Relaxed structures from a DFT study of these cases:
- Ni (Fm-3m)
- pseudomorphic Ni on Os(0001)

They can include metastable forms and reference structures, such as a clean host or a free molecule. Learned potentials proposed many of the starting structures, and made any amorphous part.

Whole layers (NiOs8, net moment 0.9 μB), relaxed in r2SCAN+rVV10 with the first 2 atoms held:
9
Lattice="2.7307 0 0 1.3654 2.3649 0 0 0 37.1" pbc="T T F"
Os 0 0 2
Os 2.731 1.577 4.155
Os 0 0 6.3
Os 2.731 1.577 8.468
Os 0 0 10.613
Os 2.731 1.577 12.775
Os 0 0 14.934
Os 2.731 1.577 17.042
Ni 0 0 19.032

Whole layers (NiOs8, net moment 0.9 μB), relaxed in r2SCAN+rVV10 with the first 2 atoms held:
9
Lattice="2.7307 0 0 1.3654 2.3649 0 0 0 37.1" pbc="T T F"
Os 0 0 2
Os 2.731 1.577 4.155
Os 0 0 6.299
Os 2.731 1.577 8.466
Os 0 0 10.614
Os 2.731 1.577 12.775
Os 0 0 14.923
Os 2.731 1.577 17.049
Ni 1.365 0.788 19.085

Whole layers (NiOs8), relaxed in PBEsol with the first 2 atoms held:
9
Lattice="2.7284 0 0 1.3642 2.3629 0 0 0 37.0688" pbc="T T F"
Os 0 0 1.998
Os 2.728 1.575 4.151
Os 0 0 6.297
Os 2.728 1.575 8.466
Os 0 0 10.608
Os 2.728 1.575 12.767
Os 0 0 14.932
Os 2.728 1.575 17.04
Ni 2.728 0 18.992

Whole layers (NiOs8), relaxed in rev-vdW-DF2 with the first 2 atoms held:
9
Lattice="2.7462 0 0 1.3731 2.3783 0 0 0 37.3107" pbc="T T F"
Os 0 0 2.011
Os 2.746 1.585 4.178
Os 1.374 2.378 6.337
Os 2.747 1.585 8.519
Os 1.374 2.378 10.675
Os 2.748 1.585 12.847
Os 1.375 2.377 15.025
Os 2.748 1.585 17.145
Ni 1.375 2.377 19.119

Whole layers (NiOs8), relaxed in RPBE with the first 2 atoms held:
9
Lattice="2.7636 0 0 1.3818 2.3934 0 0 0 37.5471" pbc="T T F"
Os 0 0 2.024
Os 2.764 1.596 4.205
Os 0 0 6.376
Os 2.764 1.595 8.572
Os 0 0 10.74
Os 2.764 1.595 12.926
Os 1.382 2.393 15.117
Os 2.764 1.595 17.248
Ni 1.382 2.393 19.251

Whole layers (Ni2Os8, net moment 1.5 μB), relaxed in r2SCAN+rVV10 with the first 2 atoms held:
10
Lattice="2.7307 0 0 1.3654 2.3649 0 0 0 37.1" pbc="T T F"
Os 0 0 2
Os 2.731 1.577 4.155
Os 4.094 2.364 6.299
Os 2.727 1.576 8.465
Os 4.09 2.363 10.616
Os 2.724 1.575 12.774
Os 4.088 2.363 14.929
Os 2.722 1.574 17.048
Ni 4.088 2.363 19.065
Ni 1.357 0.786 20.913

Whole layers (Ni2Os8, net moment 1.5 μB), relaxed in r2SCAN+rVV10 with the first 2 atoms held:
10
Lattice="2.7307 0 0 1.3654 2.3649 0 0 0 37.1" pbc="T T F"
Os 0 0 2
Os 2.731 1.577 4.155
Os 0 0 6.299
Os 2.731 1.577 8.467
Os 0 0 10.614
Os 2.731 1.577 12.771
Os 0 0 14.932
Os 2.731 1.577 17.047
Ni 0 0 19.047
Ni 2.731 1.577 20.89

Whole layers (Ni2Os8, net moment 1 μB), relaxed in PBEsol with the first 2 atoms held:
10
Lattice="2.7284 0 0 1.3642 2.3629 0 0 0 37.0688" pbc="T T F"
Os 0 0 1.998
Os 2.728 1.575 4.151
Os 0.001 0 6.294
Os 2.731 1.576 8.462
Os 0.003 0.001 10.611
Os 2.732 1.576 12.766
Os 0.004 0.001 14.927
Os 2.733 1.576 17.045
Ni 0.005 0.001 19.037
Ni 1.37 0.789 20.876

Whole layers (Ni2Os8, net moment 1 μB), relaxed in rev-vdW-DF2 with the first 2 atoms held:
10
Lattice="2.7462 0 0 1.3731 2.3783 0 0 0 37.3107" pbc="T T F"
Os 0 0 2.011
Os 2.746 1.585 4.178
Os 0.001 0 6.334
Os 2.748 1.586 8.515
Os 0.002 0.001 10.678
Os 2.749 1.586 12.846
Os 0.003 0.001 15.02
Os 2.75 1.586 17.15
Ni 0.004 0.001 19.159
Ni 1.377 0.794 21.024

Whole layers (Ni2Os8, net moment 1.1 μB), relaxed in RPBE with the first 2 atoms held:
10
Lattice="2.7636 0 0 1.3818 2.3934 0 0 0 37.5471" pbc="T T F"
Os 0 0 2.024
Os 2.764 1.596 4.205
Os 0 0 6.373
Os 2.764 1.596 8.568
Os 0.001 0 10.742
Os 2.764 1.596 12.925
Os 0.001 0 15.111
Os 2.764 1.596 17.251
Ni 0 0 19.297
Ni 1.381 0.798 21.212

Whole layers (Ni3Os8, net moment 2.4 μB), relaxed in r2SCAN+rVV10 with the first 2 atoms held:
11
Lattice="2.7307 0 0 1.3654 2.3649 0 0 0 37.1" pbc="T T F"
Os 0 0 2
Os 2.731 1.577 4.155
Os 2.73 0 6.3
Os 2.729 1.576 8.467
Os 4.094 2.364 10.614
Os 2.728 1.576 12.774
Os 4.093 2.364 14.932
Os 2.728 1.576 17.044
Ni 4.094 2.364 19.063
Ni 1.364 0.788 20.981
Ni 2.729 1.576 22.803

Whole layers (Ni3Os8, net moment 2.1 μB), relaxed in r2SCAN+rVV10 with the first 2 atoms held:
11
Lattice="2.7307 0 0 1.3654 2.3649 0 0 0 37.1" pbc="T T F"
Os 0 0 2
Os 2.731 1.577 4.155
Os 0.001 0 6.299
Os 2.733 1.577 8.467
Os 0.003 0.001 10.615
Os 2.734 1.577 12.771
Os 0.004 0.001 14.933
Os 2.736 1.578 17.049
Ni 0.005 0.001 19.04
Ni 1.371 0.79 20.954
Ni 0.006 0.001 22.757

Whole layers (Ni3Os8, net moment 1.8 μB), relaxed in PBEsol with the first 2 atoms held:
11
Lattice="2.7284 0 0 1.3642 2.3629 0 0 0 37.0688" pbc="T T F"
Os 0 0 1.998
Os 2.728 1.575 4.151
Os 0.002 0.001 6.295
Os 2.732 1.576 8.463
Os 0.006 0.002 10.611
Os 2.735 1.577 12.768
Os 0.008 0.002 14.929
Os 2.737 1.578 17.043
Ni 0.009 0.003 19.046
Ni 1.373 0.79 20.95
Ni 2.738 1.578 22.742

Whole layers (Ni3Os8, net moment 1.8 μB), relaxed in rev-vdW-DF2 with the first 2 atoms held:
11
Lattice="2.7462 0 0 1.3731 2.3783 0 0 0 37.3107" pbc="T T F"
Os 0 0 2.011
Os 2.746 1.585 4.178
Os 2.745 0 6.335
Os 2.744 1.585 8.517
Os 4.117 2.378 10.677
Os 2.743 1.585 12.848
Os 4.117 2.377 15.022
Os 2.744 1.585 17.148
Ni 4.117 2.377 19.169
Ni 1.371 0.792 21.092
Ni 2.744 1.585 22.911

Whole layers (Ni3Os8, net moment 2 μB), relaxed in RPBE with the first 2 atoms held:
11
Lattice="2.7636 0 0 1.3818 2.3934 0 0 0 37.5471" pbc="T T F"
Os 0 0 2.024
Os 2.764 1.596 4.205
Os 0 0 6.375
Os 2.764 1.596 8.569
Os 0 0 10.741
Os 2.764 1.596 12.927
Os 0 0 15.113
Os 2.764 1.596 17.249
Ni 0 0 19.306
Ni 1.381 0.798 21.285
Ni 2.763 1.596 23.153

Whole layers (NiOs8, net moment 0.9 μB), relaxed in r2SCAN+rVV10 with the first 2 atoms held:
9
Lattice="2.7307 0 0 1.3654 2.3649 0 0 0 37.1" pbc="T T F"
Os 0 0 2
Os 2.731 1.577 4.155
Os 0 0 6.294
Os 2.731 1.577 8.461
Os 0 0 10.624
Os 2.731 1.577 12.771
Os 0 0 14.887
Ni 2.731 1.577 16.949
Os 0 0 18.909

Whole layers (NiOs8, net moment 0.4 μB), relaxed in r2SCAN+rVV10 with the first 2 atoms held:
9
Lattice="2.7307 0 0 1.3654 2.3649 0 0 0 37.1" pbc="T T F"
Os 0 0 2
Os 2.731 1.577 4.155
Os 0 0 6.292
Os 2.731 1.577 8.463
Os 0 0 10.626
Os 2.731 1.577 12.768
Os 0 0 14.887
Ni 2.731 1.577 16.957
Os 1.365 0.788 18.918

Whole layers (NiOs8), relaxed in PBEsol with the first 2 atoms held:
9
Lattice="2.7284 0 0 1.3642 2.3629 0 0 0 37.0688" pbc="T T F"
Os 0 0 1.998
Os 2.728 1.575 4.151
Os 0 0 6.289
Os 2.728 1.575 8.46
Os 0 0 10.622
Os 2.728 1.575 12.765
Os 0 0 14.884
Ni 2.728 1.575 16.949
Os 1.364 0.788 18.913

Whole layers (NiOs8), relaxed in rev-vdW-DF2 with the first 2 atoms held:
9
Lattice="2.7462 0 0 1.3731 2.3783 0 0 0 37.3107" pbc="T T F"
Os 0 0 2.011
Os 2.746 1.585 4.178
Os 0 0 6.328
Os 2.746 1.585 8.511
Os 1.373 2.378 10.687
Os 2.746 1.585 12.842
Os 1.373 2.378 14.974
Ni 2.746 1.585 17.055
Os 1.373 0.792 19.034

Whole layers (NiOs8), relaxed in RPBE with the first 2 atoms held:
9
Lattice="2.7636 0 0 1.3818 2.3934 0 0 0 37.5471" pbc="T T F"
Os 0 0 2.024
Os 2.764 1.596 4.205
Os 0 0 6.368
Os 2.764 1.596 8.565
Os 0 0 10.755
Os 2.764 1.596 12.924
Os 0 0 15.066
Ni 2.764 1.596 17.184
Os 1.382 0.798 19.19
